Relaxed crystal structures

TiNb2O7 (P1), relaxed in r2SCAN:
{"group": "P1", "cell": {"a": 7.596, "b": 10.395, "c": 11.296, "alpha": 66.68, "beta": 80.31, "gamma": 79.5}, "sites": [["Ti", "1a", 0, 0, 0], ["Ti", "1a", 0.09, 0.6432, 0.0009], ["Ti", "1a", 0.3568, 0.2222, 0.3761], ["Ti", "1a", 0.4859, 0.3315, 0.7368], ["Ti", "1a", 0.5917, 0.6299, 0.0126], ["Ti", "1a", 0.7965, 0.0729, 0.7466], ["Nb", "1a", 0.044, 0.4879, 0.3581], ["Nb", "1a", 0.299, 0.0716, 0.7389], ["Nb", "1a", 0.3929, 0.6941, 0.7451], ["Nb", "1a", 0.4045, 0.3718, 0.0124], ["Nb", "1a", 0.428, 0.8642, 0.3731], ["Nb", "1a", 0.5015, 0.9967, 0.0039], ["Nb", "1a", 0.5365, 0.4885, 0.3744], ["Nb", "1a", 0.8519, 0.2131, 0.3892], ["Nb", "1a", 0.8874, 0.7116, 0.7405], ["Nb", "1a", 0.9064, 0.3718, 0.014], ["Nb", "1a", 0.933, 0.8576, 0.3578], ["Nb", "1a", 0.9824, 0.3363, 0.7343], ["O", "1a", 0.0076, 0.4155, 0.5598], ["O", "1a", 0.0308, 0.1042, 0.777], ["O", "1a", 0.0489, 0.8209, 0.9901], ["O", "1a", 0.071, 0.5501, 0.1757], ["O", "1a", 0.0921, 0.2677, 0.3766], ["O", "1a", 0.1309, 0.6885, 0.7964], ["O", "1a", 0.1471, 0.4245, 0.995], ["O", "1a", 0.1893, 0.8544, 0.3795], ["O", "1a", 0.2442, 0.2827, 0.7497], ["O", "1a", 0.2579, 0.0193, 0.9535], ["O", "1a", 0.3021, 0.4344, 0.3711], ["O", "1a", 0.3199, 0.157, 0.5655], ["O", "1a", 0.341, 0.8847, 0.7584], ["O", "1a", 0.3581, 0.6022, 0.9715], ["O", "1a", 0.3821, 0.2906, 0.1874], ["O", "1a", 0.4019, 0.0411, 0.3894], ["O", "1a", 0.4171, 0.7538, 0.572], ["O", "1a", 0.4329, 0.4846, 0.7899], ["O", "1a", 0.4577, 0.2204, 0.9568], ["O", "1a", 0.4683, 0.9523, 0.1782], ["O", "1a", 0.489, 0.6699, 0.3602], ["O", "1a", 0.5089, 0.4105, 0.5646], ["O", "1a", 0.5318, 0.1024, 0.7777], ["O", "1a", 0.5486, 0.8166, 0.9936], ["O", "1a", 0.57, 0.5482, 0.181], ["O", "1a", 0.5917, 0.2667, 0.3781], ["O", "1a", 0.6308, 0.6885, 0.7926], ["O", "1a", 0.6458, 0.4268, 0.9962], ["O", "1a", 0.6932, 0.8424, 0.3799], ["O", "1a", 0.7422, 0.2829, 0.7512], ["O", "1a", 0.7587, 0.0199, 0.9517], ["O", "1a", 0.8007, 0.4383, 0.3711], ["O", "1a", 0.8214, 0.1572, 0.5728], ["O", "1a", 0.8392, 0.8919, 0.7567], ["O", "1a", 0.8579, 0.6032, 0.9727], ["O", "1a", 0.883, 0.2901, 0.188], ["O", "1a", 0.8921, 0.035, 0.3902], ["O", "1a", 0.919, 0.758, 0.5703], ["O", "1a", 0.9322, 0.4894, 0.7892], ["O", "1a", 0.9565, 0.2219, 0.9565], ["O", "1a", 0.965, 0.9528, 0.1721], ["O", "1a", 1.0054, 0.6673, 0.3586]]}

CaS2O7 (P21/c), relaxed in r2SCAN:
{"group": "P2_1/c", "cell": {"a": 5.553, "b": 13.131, "c": 10.439, "beta": 122.43}, "sites": [["Ca", "4e", 0.1091, 0.1509, 0.3284], ["S", "4e", 0.3108, 0.6831, 0.5869], ["S", "4e", 0.3924, 0.0278, 0.6863], ["O", "4e", -0.0915, 0.1695, 0.0711], ["O", "4e", 0.179, 0.5082, 0.2146], ["O", "4e", 0.3018, 0.1146, 0.5855], ["O", "4e", 0.2221, 0.7431, 0.6706], ["O", "4e", 0.3424, 0.5667, 0.6492], ["O", "4e", 0.5269, 0.5524, 0.1516], ["O", "4e", 0.4125, 0.2107, 0.8848]]}

ThTa2O7 (Cmcm), relaxed in r2SCAN:
{"group": "Cmcm", "cell": {"a": 6.433, "b": 9.946, "c": 7.572}, "sites": [["Th", "4c", 0, 0.0132, 0.25], ["Ta", "8f", 0, 0.3091, -0.0031], ["O", "4b", 0, 0.5, 0], ["O", "16h", 0.1902, 0.1386, 0.046], ["O", "4c", 0, 0.3176, 0.25], ["O", "4c", 0, 0.7664, 0.25]]}

HgS2O7 (P-1), relaxed in r2SCAN:
{"group": "P-1", "cell": {"a": 5.111, "b": 7.439, "c": 8.717, "alpha": 95.43, "beta": 96, "gamma": 110.97}, "sites": [["Hg", "1a", 0, 0, 0], ["Hg", "1h", 0.5, 0.5, 0.5], ["S", "2i", 0.0615, 0.6746, 0.2859], ["S", "2i", 0.3236, 0.7213, 0.8264], ["O", "2i", 0.1049, 0.8463, 0.2127], ["O", "2i", 0.0576, 0.3247, 0.5703], ["O", "2i", 0.0902, 0.7905, 0.8175], ["O", "2i", 0.1845, 0.4909, 0.8446], ["O", "2i", 0.3054, 0.6164, 0.297], ["O", "2i", 0.4794, 0.2053, 0.0293], ["O", "2i", 0.4539, 0.7344, 0.6861]]}
